Relaxed crystal structures

Ag2HgSnS4 (I-4), relaxed in r2SCAN+rVV10:
{"group": "I-4", "cell": {"a": 5.857, "c": 11.358}, "sites": [["Ag", "2a", 0, 0, 0], ["Ag", "2c", 0, 0.5, 0.25], ["Hg", "2d", 0, 0.5, 0.75], ["Sn", "2b", 0, 0, 0.5], ["S", "8g", 0.2573, 0.2617, 0.1207]]}

Ag2CdSnSe2S2 (P21), relaxed in r2SCAN+rVV10:
{"group": "P2_1", "cell": {"a": 5.962, "b": 11.568, "c": 5.98, "beta": 90.02}, "sites": [["Ag", "2a", 0.7735, 0, 0.7545], ["Ag", "2a", 0.7934, 0.7482, 0.2361], ["Cd", "2a", 0.7586, 0.2503, 0.263], ["Sn", "2a", 0.747, 0.4997, 0.7441], ["S", "2a", 0.0046, 0.1181, 0.0293], ["S", "2a", 0.0091, 0.8809, 0.4871], ["Se", "2a", 0.4867, 0.1256, 0.5136], ["Se", "2a", 0.4956, 0.8735, 0.0075]]}

Ag2CdSnSe2S2 (Pm), relaxed in r2SCAN+rVV10:
{"group": "Pm", "cell": {"a": 6.732, "b": 3.878, "c": 7.012, "beta": 92.04}, "sites": [["Ag", "1a", 0.333, 0, 0.605], ["Ag", "1b", 0.9708, 0.5, 0.5973], ["Cd", "1b", 0.6149, 0.5, 0.0469], ["Sn", "1a", 0.1093, 0, 0.0656], ["Se", "1a", 0.4441, 0, 0.2655], ["Se", "1a", 0.8007, 0, 0.8144], ["S", "1b", 0.952, 0.5, 0.2515], ["S", "1b", 0.274, 0.5, 0.8408]]}
